Relaxed surfaces of Zn2InGaO5 (P63/mmc)

Miller indices refer to the conventional cell with roughly a = 3.3 Å, c = 22.7 Å. A slab's termination, or an adsorbate's site, needn't be the most stable one. Unless it was free, the lattice is the bulk crystal's, which may come from another functional.

A (10-10) slab with CO added as an adsorbate (1 C, 12 Ga, 12 In, 61 O and 24 Zn atoms), relaxed in r2SCAN with the first 36 atoms held:
110
Lattice="6.5994 0 0 0 22.3723 0 0 0 21.9603" pbc="T T F"
O 3.296 12.083 5.876
O 6.596 21.475 5.877
O 6.596 12.325 6.041
O 6.595 16.49 5.966
O 3.296 17.069 5.966
O 3.296 21.232 6.043
Zn 3.296 13.919 6.249
Zn 6.596 14.272 6.218
Zn 3.296 19.284 6.218
Zn 6.596 19.638 6.25
Ga 1.646 16.779 6.747
Ga 4.946 16.779 6.747
O 1.648 3.783 6.777
O 4.945 3.783 6.778
O 1.645 7.402 6.777
O 4.947 7.402 6.777
In 1.63 11.257 6.879
In 4.963 11.257 6.879
O 1.746 14.749 6.906
O 4.846 14.749 6.905
O 1.546 18.809 6.907
O 5.046 18.809 6.907
In 1.662 22.299 6.882
In 4.93 22.299 6.882
Ga 1.647 5.592 7.065
Ga 4.946 5.593 7.065
Zn 3.296 3.116 7.648
Zn 6.596 8.069 7.648
O 3.296 1.109 7.716
Zn 6.596 3.115 7.659
Zn 3.297 8.07 7.658
O 6.596 10.076 7.715
O 6.596 1.117 7.757
O 3.297 10.068 7.756
O 3.296 5.61 7.986
O 6.596 5.574 7.986
O 1.646 16.778 8.701
O 4.946 16.782 8.734
O 1.662 12.251 8.81
O 4.928 12.255 8.808
O 1.631 21.311 8.803
O 4.965 21.308 8.8
Zn 1.659 14.232 8.878
Zn 4.932 14.242 8.871
Zn 1.634 19.341 8.858
Zn 4.96 19.332 8.855
In 3.3 0 9.722
In 6.596 0.052 9.723
O 0.001 3.592 9.722
O 3.291 3.6 9.678
O 3.294 7.577 9.722
O 6.597 7.569 9.678
In 3.297 11.131 9.722
In 6.592 11.182 9.723
Ga 0.019 16.777 9.668
Ga 3.272 16.782 9.669
O 3.295 18.783 9.727
Ga 3.293 5.586 9.843
Ga 6.598 5.581 9.843
O 3.297 14.802 9.792
O 6.594 14.791 9.753
O 6.599 18.775 9.769
O 4.931 1.093 10.637
Zn 1.659 3.036 10.591
Zn 4.932 3.062 10.588
Zn 1.633 8.116 10.591
Zn 4.959 8.105 10.589
O 1.628 10.095 10.642
O 4.96 10.079 10.629
O 1.666 1.063 10.663
O 1.646 5.585 10.769
O 4.945 5.577 10.77
O 0.105 16.85 11.547
O 3.18 16.885 11.549
O 3.332 21.283 11.65
O 3.314 12.217 11.726
O 6.57 12.224 11.689
Zn 6.562 14.196 11.744
Zn 3.362 19.306 11.702
Zn 6.537 19.307 11.718
O 6.569 21.292 11.684
Zn 3.323 14.196 11.757
Ga 4.943 16.793 12.338
In 1.634 0.007 12.584
In 4.966 0.1 12.567
O 4.842 3.547 12.567
O 1.746 3.559 12.558
O 1.545 7.599 12.553
O 5.046 7.603 12.556
In 4.928 11.025 12.576
In 1.659 11.071 12.578
O 1.643 14.69 12.613
O 4.942 14.982 12.561
Ga 1.643 16.502 12.647
O 4.949 18.602 12.622
Ga 1.644 5.574 12.719
Ga 4.945 5.571 12.723
O 1.649 19.195 12.826
Zn 3.285 2.711 13.214
Zn -0.001 3.063 13.247
Zn 0 8.405 13.236
Zn 3.294 8.051 13.267
O 0.014 1.121 13.411
O 3.285 9.999 13.427
O 6.594 5.294 13.505
O 3.295 5.873 13.504
O 3.288 0.876 13.576
O 0.002 10.246 13.595
C 1.655 18.191 13.752
O 1.674 18.388 14.932

A (10-10) slab with CO added as an adsorbate (1 C, 12 Ga, 12 In, 61 O and 24 Zn atoms), relaxed in r2SCAN with the first 36 atoms held:
110
Lattice="6.5994 0 0 0 22.3723 0 0 0 21.9603" pbc="T T F"
O 3.296 12.083 5.876
O 6.596 21.475 5.877
O 6.596 12.325 6.041
O 6.595 16.49 5.966
O 3.296 17.069 5.966
O 3.296 21.232 6.043
Zn 3.296 13.919 6.249
Zn 6.596 14.272 6.218
Zn 3.296 19.284 6.218
Zn 6.596 19.638 6.25
Ga 1.646 16.779 6.747
Ga 4.946 16.779 6.747
O 1.648 3.783 6.777
O 4.945 3.783 6.778
O 1.645 7.402 6.777
O 4.947 7.402 6.777
In 1.63 11.257 6.879
In 4.963 11.257 6.879
O 1.746 14.749 6.906
O 4.846 14.749 6.905
O 1.546 18.809 6.907
O 5.046 18.809 6.907
In 1.662 22.299 6.882
In 4.93 22.299 6.882
Ga 1.647 5.592 7.065
Ga 4.946 5.593 7.065
Zn 3.296 3.116 7.648
Zn 6.596 8.069 7.648
O 3.296 1.109 7.716
Zn 6.596 3.115 7.659
Zn 3.297 8.07 7.658
O 6.596 10.076 7.715
O 6.596 1.117 7.757
O 3.297 10.068 7.756
O 3.296 5.61 7.986
O 6.596 5.574 7.986
O 1.647 16.779 8.695
O 4.946 16.778 8.695
O 1.664 12.254 8.803
O 4.929 12.254 8.803
O 1.629 21.308 8.811
O 4.963 21.309 8.811
Zn 1.66 14.232 8.876
Zn 4.932 14.232 8.875
Zn 1.633 19.325 8.876
Zn 4.959 19.325 8.876
Ga 3.296 16.778 9.619
Ga 6.596 16.772 9.619
In 6.596 0.031 9.729
O 3.297 3.606 9.686
O 6.596 3.593 9.724
O 3.296 7.589 9.739
O 6.596 7.576 9.674
In 3.296 11.16 9.727
In 6.596 11.219 9.731
O 6.596 14.779 9.737
O 3.296 18.777 9.735
In 3.296 22.344 9.735
Ga 3.297 5.607 9.844
Ga 6.596 5.594 9.84
O 3.296 14.787 9.784
O 6.596 18.767 9.78
Zn 1.659 3.051 10.584
Zn 4.934 3.051 10.585
Zn 1.618 8.146 10.597
Zn 4.974 8.145 10.599
O 1.631 10.121 10.639
O 4.962 10.12 10.639
O 1.664 1.068 10.66
O 4.929 1.068 10.66
O 1.644 5.581 10.768
O 4.949 5.582 10.769
O 3.296 16.803 11.475
O 6.596 16.761 11.476
O 6.596 12.293 11.705
O 3.296 21.249 11.708
O 6.596 21.258 11.743
O 3.297 12.276 11.751
Zn 3.296 14.28 11.818
Zn 6.596 14.288 11.804
Zn 3.296 19.245 11.801
Zn 6.596 19.248 11.813
Ga 1.647 16.773 12.395
Ga 4.946 16.773 12.395
O 1.531 7.63 12.548
In 1.632 0.063 12.58
In 4.96 0.063 12.581
O 1.73 3.573 12.567
O 4.863 3.573 12.568
O 5.064 7.63 12.551
In 1.654 11.079 12.576
In 4.939 11.078 12.577
Ga 1.645 5.609 12.707
Ga 4.948 5.609 12.709
O 1.648 14.964 12.681
O 4.944 14.964 12.681
O 1.644 18.583 12.688
O 4.948 18.583 12.688
Zn 3.296 2.747 13.199
Zn 6.596 3.053 13.235
Zn 3.297 8.103 13.189
O 6.596 1.118 13.434
O 3.296 10.035 13.431
O 6.597 5.353 13.534
O 3.296 5.874 13.503
Zn 6.598 8.344 13.474
O 3.296 0.91 13.574
O 6.597 10.251 13.57
C 0.009 7.347 15.341
O 0.019 6.814 16.33

A (10-10) slab with CO added as an adsorbate (1 C, 12 Ga, 12 In, 61 O and 24 Zn atoms), relaxed in r2SCAN with the first 36 atoms held:
110
Lattice="6.5994 0 0 0 22.3723 0 0 0 21.9603" pbc="T T F"
O 3.296 12.083 5.876
O 6.596 21.475 5.877
O 6.596 12.325 6.041
O 6.595 16.49 5.966
O 3.296 17.069 5.966
O 3.296 21.232 6.043
Zn 3.296 13.919 6.249
Zn 6.596 14.272 6.218
Zn 3.296 19.284 6.218
Zn 6.596 19.638 6.25
Ga 1.646 16.779 6.747
Ga 4.946 16.779 6.747
O 1.648 3.783 6.777
O 4.945 3.783 6.778
O 1.645 7.402 6.777
O 4.947 7.402 6.777
In 1.63 11.257 6.879
In 4.963 11.257 6.879
O 1.746 14.749 6.906
O 4.846 14.749 6.905
O 1.546 18.809 6.907
O 5.046 18.809 6.907
In 1.662 22.299 6.882
In 4.93 22.299 6.882
Ga 1.647 5.592 7.065
Ga 4.946 5.593 7.065
Zn 3.296 3.116 7.648
Zn 6.596 8.069 7.648
O 3.296 1.109 7.716
Zn 6.596 3.115 7.659
Zn 3.297 8.07 7.658
O 6.596 10.076 7.715
O 6.596 1.117 7.757
O 3.297 10.068 7.756
O 3.296 5.61 7.986
O 6.596 5.574 7.986
O 1.646 16.778 8.696
O 4.945 16.778 8.695
O 1.652 12.248 8.808
O 4.941 12.248 8.808
O 1.641 21.302 8.806
O 4.951 21.303 8.806
Zn 1.658 14.232 8.875
Zn 4.934 14.232 8.875
Zn 1.635 19.325 8.877
Zn 4.957 19.325 8.877
Ga 3.296 16.783 9.62
Ga 6.596 16.781 9.619
In 6.596 0.004 9.73
O 3.296 3.603 9.722
O 6.596 3.603 9.693
O 3.297 7.586 9.703
O 6.596 7.586 9.705
In 3.296 11.174 9.729
In 6.596 11.191 9.731
O 6.596 14.778 9.737
O 3.296 18.779 9.744
In 3.296 22.358 9.734
Ga 3.296 5.586 9.844
Ga 6.596 5.582 9.841
O 3.296 14.789 9.775
O 6.596 18.766 9.78
O 1.652 1.065 10.641
O 4.94 1.065 10.642
Zn 1.628 3.038 10.599
Zn 4.965 3.038 10.599
Zn 1.649 8.133 10.583
Zn 4.944 8.133 10.583
O 1.643 10.116 10.659
O 4.95 10.116 10.659
O 1.644 5.607 10.77
O 4.949 5.606 10.769
O 6.596 16.749 11.476
O 3.296 16.796 11.476
O 3.296 12.295 11.707
O 6.596 12.31 11.736
O 6.596 21.277 11.709
Zn 3.296 14.297 11.809
Zn 6.596 14.324 11.802
Zn 3.296 19.262 11.81
Zn 6.596 19.285 11.814
O 3.296 21.268 11.75
Ga 1.646 16.783 12.396
Ga 4.946 16.783 12.396
O 1.537 3.555 12.549
In 1.654 0.106 12.579
In 4.938 0.106 12.58
O 5.055 3.554 12.55
O 1.721 7.614 12.57
O 4.872 7.614 12.569
In 1.633 11.124 12.579
In 4.96 11.124 12.579
Ga 1.644 5.575 12.71
Ga 4.949 5.576 12.709
O 1.652 14.972 12.688
O 4.941 14.972 12.688
O 1.641 18.592 12.681
O 4.951 18.592 12.681
Zn 3.296 3.072 13.194
Zn 6.596 8.149 13.238
Zn 3.297 8.427 13.197
O 3.296 1.14 13.44
O 6.596 10.082 13.442
Zn 6.595 2.85 13.473
O 3.296 5.324 13.505
O 6.596 5.817 13.539
O 6.595 0.943 13.568
O 3.296 10.266 13.568
C 0.024 3.847 15.337
O 0.063 4.376 16.328

A (10-10) slab (12 Ga, 12 In, 60 O and 24 Zn atoms), relaxed in r2SCAN with the first 36 atoms held:
108
Lattice="6.5994 0 0 0 22.3723 0 0 0 21.9603" pbc="T T F"
O 3.296 12.083 5.876
O 6.596 21.475 5.877
O 6.596 12.325 6.041
O 6.595 16.49 5.966
O 3.296 17.069 5.966
O 3.296 21.232 6.043
Zn 3.296 13.919 6.249
Zn 6.596 14.272 6.218
Zn 3.296 19.284 6.218
Zn 6.596 19.638 6.25
Ga 1.646 16.779 6.747
Ga 4.946 16.779 6.747
O 1.648 3.783 6.777
O 4.945 3.783 6.778
O 1.645 7.402 6.777
O 4.947 7.402 6.777
In 1.63 11.257 6.879
In 4.963 11.257 6.879
O 1.746 14.749 6.906
O 4.846 14.749 6.905
O 1.546 18.809 6.907
O 5.046 18.809 6.907
In 1.662 22.299 6.882
In 4.93 22.299 6.882
Ga 1.647 5.592 7.065
Ga 4.946 5.593 7.065
Zn 3.296 3.116 7.648
Zn 6.596 8.069 7.648
O 3.296 1.109 7.716
Zn 6.596 3.115 7.659
Zn 3.297 8.07 7.658
O 6.596 10.076 7.715
O 6.596 1.117 7.757
O 3.297 10.068 7.756
O 3.296 5.61 7.986
O 6.596 5.574 7.986
O 1.646 16.778 8.695
O 4.946 16.778 8.695
O 1.664 12.251 8.806
O 4.928 12.251 8.806
O 1.628 21.306 8.809
O 4.964 21.307 8.809
Zn 1.66 14.232 8.875
Zn 4.932 14.232 8.875
Zn 1.633 19.325 8.876
Zn 4.959 19.326 8.876
Ga 3.296 16.781 9.618
Ga 6.596 16.776 9.618
In 6.596 0.03 9.729
O 3.296 3.603 9.681
O 6.596 3.594 9.726
O 3.296 7.591 9.725
O 6.596 7.582 9.68
In 3.296 11.155 9.727
In 6.596 11.217 9.733
O 6.596 14.78 9.735
O 3.296 18.777 9.736
In 3.296 22.341 9.735
Ga 3.296 5.596 9.843
Ga 6.596 5.59 9.843
O 3.296 14.789 9.78
O 6.596 18.768 9.78
Zn 1.66 3.045 10.585
Zn 4.932 3.045 10.585
Zn 1.633 8.14 10.584
Zn 4.96 8.14 10.584
O 1.664 1.065 10.656
O 4.928 1.065 10.656
O 1.629 10.121 10.654
O 4.964 10.121 10.654
O 1.646 5.593 10.766
O 4.946 5.593 10.766
O 3.296 16.798 11.475
O 6.596 16.759 11.475
O 3.296 12.295 11.745
O 6.596 12.304 11.704
O 3.296 21.254 11.706
O 6.596 21.262 11.747
Zn 3.296 14.302 11.813
Zn 6.596 14.302 11.802
Zn 3.296 19.255 11.802
Zn 6.596 19.256 11.813
Ga 1.646 16.779 12.397
Ga 4.946 16.779 12.397
In 1.63 0.072 12.583
In 4.963 0.072 12.583
O 1.747 3.563 12.554
O 4.845 3.563 12.554
O 1.545 7.624 12.553
O 5.047 7.624 12.553
In 1.663 11.114 12.581
In 4.93 11.114 12.581
Ga 1.646 5.593 12.714
Ga 4.946 5.593 12.714
O 1.648 14.969 12.684
O 4.945 14.969 12.684
O 1.645 18.588 12.684
O 4.947 18.588 12.685
Zn 3.296 2.732 13.211
Zn 6.596 3.088 13.242
Zn 3.296 8.099 13.241
Zn 6.596 8.455 13.212
O 6.596 1.141 13.421
O 3.296 10.046 13.42
O 6.596 5.302 13.494
O 3.296 5.884 13.494
O 3.296 0.896 13.587
O 6.596 10.29 13.586

A (10-10) slab with H2O added as an adsorbate (12 Ga, 2 H, 12 In, 61 O and 24 Zn atoms), relaxed in r2SCAN with the first 36 atoms held:
111
Lattice="6.5994 0 0 0 22.3723 0 0 0 21.9603" pbc="T T F"
O 3.296 12.083 5.876
O 6.596 21.475 5.877
O 6.596 12.325 6.041
O 6.595 16.49 5.966
O 3.296 17.069 5.966
O 3.296 21.232 6.043
Zn 3.296 13.919 6.249
Zn 6.596 14.272 6.218
Zn 3.296 19.284 6.218
Zn 6.596 19.638 6.25
Ga 1.646 16.779 6.747
Ga 4.946 16.779 6.747
O 1.648 3.783 6.777
O 4.945 3.783 6.778
O 1.645 7.402 6.777
O 4.947 7.402 6.777
In 1.63 11.257 6.879
In 4.963 11.257 6.879
O 1.746 14.749 6.906
O 4.846 14.749 6.905
O 1.546 18.809 6.907
O 5.046 18.809 6.907
In 1.662 22.299 6.882
In 4.93 22.299 6.882
Ga 1.647 5.592 7.065
Ga 4.946 5.593 7.065
Zn 3.296 3.116 7.648
Zn 6.596 8.069 7.648
O 3.296 1.109 7.716
Zn 6.596 3.115 7.659
Zn 3.297 8.07 7.658
O 6.596 10.076 7.715
O 6.596 1.117 7.757
O 3.297 10.068 7.756
O 3.296 5.61 7.986
O 6.596 5.574 7.986
O 1.647 16.776 8.695
O 4.945 16.775 8.695
O 1.652 12.249 8.807
O 4.94 12.249 8.807
O 1.643 21.305 8.806
O 4.95 21.305 8.806
Zn 1.658 14.234 8.874
Zn 4.934 14.234 8.874
Zn 1.635 19.328 8.876
Zn 4.957 19.328 8.876
Ga 3.296 16.783 9.618
Ga 6.596 16.781 9.617
In 6.596 0.007 9.729
O 3.296 3.605 9.728
O 6.596 3.603 9.699
O 3.296 7.583 9.705
O 6.595 7.586 9.701
In 3.296 11.176 9.727
In 6.596 11.195 9.73
O 6.596 14.778 9.737
O 3.296 18.777 9.742
In 3.297 22.365 9.734
Ga 3.296 5.584 9.845
Ga 6.595 5.579 9.839
O 3.296 14.789 9.775
O 6.596 18.764 9.774
O 1.651 1.067 10.646
O 4.942 1.067 10.647
Zn 1.628 3.042 10.618
Zn 4.965 3.042 10.615
Zn 1.647 8.138 10.577
Zn 4.944 8.137 10.577
O 1.642 10.12 10.66
O 4.95 10.119 10.66
O 1.64 5.608 10.772
O 4.951 5.611 10.774
O 3.296 16.794 11.476
O 6.596 16.751 11.475
O 3.296 12.302 11.706
O 6.596 12.315 11.731
O 3.297 21.261 11.744
O 6.597 21.267 11.693
Zn 3.296 14.304 11.807
Zn 6.596 14.327 11.8
Zn 3.296 19.256 11.806
Zn 6.596 19.279 11.807
Ga 1.646 16.783 12.396
Ga 4.946 16.783 12.396
In 1.656 0.089 12.578
In 4.939 0.088 12.58
O 1.54 3.562 12.57
O 5.055 3.567 12.562
O 1.705 7.62 12.564
O 4.885 7.62 12.566
In 1.635 11.135 12.577
In 4.957 11.134 12.577
Ga 1.648 5.576 12.706
Ga 4.941 5.579 12.712
O 1.651 14.972 12.689
O 4.942 14.972 12.689
O 1.641 18.591 12.68
O 4.951 18.591 12.68
Zn 3.301 3.065 13.206
Zn 6.595 8.192 13.228
Zn 3.295 8.414 13.187
O 3.298 1.129 13.43
Zn 6.593 2.792 13.481
O 3.293 5.365 13.511
O 6.596 10.112 13.456
O 0 0.893 13.583
O 6.596 5.833 13.569
O 3.296 10.258 13.554
H 6.577 4.793 14.73
O 6.485 3.893 15.208
H 0.574 3.831 15.877

A (10-10) slab with H2O added as an adsorbate (12 Ga, 2 H, 12 In, 61 O and 24 Zn atoms), relaxed in r2SCAN with the first 36 atoms held:
111
Lattice="6.5994 0 0 0 22.3723 0 0 0 21.9603" pbc="T T F"
O 3.296 12.083 5.876
O 6.596 21.475 5.877
O 6.596 12.325 6.041
O 6.595 16.49 5.966
O 3.296 17.069 5.966
O 3.296 21.232 6.043
Zn 3.296 13.919 6.249
Zn 6.596 14.272 6.218
Zn 3.296 19.284 6.218
Zn 6.596 19.638 6.25
Ga 1.646 16.779 6.747
Ga 4.946 16.779 6.747
O 1.648 3.783 6.777
O 4.945 3.783 6.778
O 1.645 7.402 6.777
O 4.947 7.402 6.777
In 1.63 11.257 6.879
In 4.963 11.257 6.879
O 1.746 14.749 6.906
O 4.846 14.749 6.905
O 1.546 18.809 6.907
O 5.046 18.809 6.907
In 1.662 22.299 6.882
In 4.93 22.299 6.882
Ga 1.647 5.592 7.065
Ga 4.946 5.593 7.065
Zn 3.296 3.116 7.648
Zn 6.596 8.069 7.648
O 3.296 1.109 7.716
Zn 6.596 3.115 7.659
Zn 3.297 8.07 7.658
O 6.596 10.076 7.715
O 6.596 1.117 7.757
O 3.297 10.068 7.756
O 3.296 5.61 7.986
O 6.596 5.574 7.986
O 1.648 16.788 8.694
O 4.945 16.79 8.697
O 1.653 12.249 8.802
O 4.94 12.244 8.803
O 1.642 21.303 8.811
O 4.951 21.303 8.811
Zn 1.66 14.215 8.862
Zn 4.933 14.209 8.859
Zn 1.636 19.326 8.877
Zn 4.957 19.325 8.878
Ga 3.295 16.782 9.615
Ga 6.598 16.783 9.61
In 6.596 0.013 9.73
O 3.296 3.597 9.7
O 6.595 3.593 9.693
O 0.006 7.586 9.708
O 3.286 7.59 9.703
In 0.003 11.186 9.746
In 3.291 11.169 9.743
O 6.595 14.787 9.715
In 3.296 22.37 9.733
Ga 0 5.591 9.843
Ga 3.292 5.602 9.844
O 3.298 14.796 9.759
O 3.296 18.773 9.757
O 6.597 18.763 9.788
Zn 1.643 3.054 10.583
Zn 4.949 3.051 10.579
Zn 4.943 8.132 10.578
Zn 1.648 8.176 10.593
O 4.949 10.106 10.645
O 1.65 1.066 10.652
O 4.943 1.064 10.653
O 1.645 10.148 10.702
O 1.646 5.576 10.767
O 4.946 5.591 10.761
O 0.01 16.719 11.475
O 3.286 16.761 11.481
O 3.32 12.314 11.677
O 6.565 12.325 11.688
Zn 6.56 14.306 11.733
O 3.295 21.257 11.749
O 6.597 21.273 11.713
Zn 3.335 14.284 11.758
Zn 0.001 19.289 11.809
Zn 3.294 19.26 11.805
Ga 1.646 16.778 12.398
Ga 4.949 16.777 12.39
O 1.557 3.549 12.55
O 5.035 3.553 12.543
In 1.663 0.092 12.586
In 4.93 0.089 12.586
O 1.728 7.613 12.556
O 4.865 7.617 12.553
In 4.964 11.113 12.564
Ga 1.642 5.594 12.716
Ga 4.95 5.597 12.714
In 1.638 11.224 12.677
O 1.647 14.951 12.714
O 4.947 14.973 12.697
O 1.641 18.583 12.686
O 4.953 18.582 12.664
Zn 6.594 2.759 13.215
Zn 3.297 3.09 13.249
Zn 6.597 8.158 13.226
Zn 3.292 8.449 13.174
O 3.298 1.135 13.437
O 6.596 10.09 13.44
O 3.297 5.305 13.489
O 6.595 5.834 13.505
O 6.595 0.915 13.587
O 3.319 10.27 13.557
H 1.618 13.803 13.769
O 1.655 12.889 14.219
H 0.978 12.853 14.9

A (10-10) slab (12 Ga, 12 In, 60 O and 24 Zn atoms), relaxed in r2SCAN with the first 36 atoms held:
108
Lattice="6.5994 0 0 0 22.3723 0 0 0 21.9603" pbc="T T F"
O 3.296 12.083 5.876
O 6.596 21.475 5.877
O 6.596 12.325 6.041
O 6.595 16.49 5.966
O 3.296 17.069 5.966
O 3.296 21.232 6.043
Zn 3.296 13.919 6.249
Zn 6.596 14.272 6.218
Zn 3.296 19.284 6.218
Zn 6.596 19.638 6.25
Ga 1.646 16.779 6.747
Ga 4.946 16.779 6.747
O 1.648 3.783 6.777
O 4.945 3.783 6.778
O 1.645 7.402 6.777
O 4.947 7.402 6.777
In 1.63 11.257 6.879
In 4.963 11.257 6.879
O 1.746 14.749 6.906
O 4.846 14.749 6.905
O 1.546 18.809 6.907
O 5.046 18.809 6.907
In 1.662 22.299 6.882
In 4.93 22.299 6.882
Ga 1.647 5.592 7.065
Ga 4.946 5.593 7.065
Zn 3.296 3.116 7.648
Zn 6.596 8.069 7.648
O 3.296 1.109 7.716
Zn 6.596 3.115 7.659
Zn 3.297 8.07 7.658
O 6.596 10.076 7.715
O 6.596 1.117 7.757
O 3.297 10.068 7.756
O 3.296 5.61 7.986
O 6.596 5.574 7.986
O 1.646 16.778 8.695
O 4.946 16.777 8.695
O 1.651 12.251 8.806
O 4.942 12.251 8.806
O 1.642 21.306 8.809
O 4.95 21.306 8.809
Zn 1.658 14.232 8.875
Zn 4.934 14.233 8.875
Zn 1.635 19.326 8.876
Zn 4.957 19.326 8.876
Ga 3.296 16.78 9.618
Ga 6.596 16.779 9.618
In 6.596 0.007 9.731
O 3.296 3.6 9.708
O 6.596 3.597 9.699
O 3.296 7.588 9.698
O 6.596 7.584 9.707
In 3.296 11.178 9.728
In 6.596 11.195 9.731
O 6.596 14.779 9.739
O 3.296 18.778 9.74
In 3.296 22.364 9.734
Ga 3.296 5.597 9.843
Ga 6.596 5.587 9.843
O 3.296 14.79 9.776
O 6.596 18.767 9.776
Zn 1.642 3.044 10.585
Zn 4.95 3.044 10.585
Zn 1.65 8.14 10.583
Zn 4.942 8.14 10.583
O 1.649 1.064 10.656
O 4.943 1.064 10.656
O 1.644 10.12 10.654
O 4.949 10.12 10.653
O 1.646 5.593 10.766
O 4.946 5.593 10.766
O 3.296 16.802 11.476
O 6.595 16.755 11.475
O 3.296 12.291 11.706
O 6.596 12.306 11.742
O 3.296 21.251 11.743
O 6.596 21.266 11.707
Zn 3.296 14.287 11.809
Zn 6.596 14.316 11.802
Zn 3.297 19.241 11.804
Zn 6.596 19.271 11.811
Ga 1.646 16.779 12.396
Ga 4.946 16.778 12.397
In 1.663 0.07 12.583
In 4.93 0.07 12.584
O 1.552 3.56 12.555
O 5.04 3.56 12.555
O 1.741 7.624 12.553
O 4.852 7.624 12.554
In 1.63 11.113 12.581
In 4.963 11.113 12.581
Ga 1.646 5.593 12.714
Ga 4.946 5.592 12.714
O 1.652 14.969 12.682
O 4.941 14.968 12.684
O 1.641 18.588 12.683
O 4.952 18.588 12.684
Zn 6.596 2.739 13.207
Zn 3.296 3.078 13.246
Zn 6.596 8.108 13.243
Zn 3.296 8.446 13.206
O 3.296 1.13 13.427
O 6.596 10.055 13.427
O 3.296 5.311 13.494
O 6.596 5.875 13.495
O 6.596 0.903 13.584
O 3.297 10.282 13.583
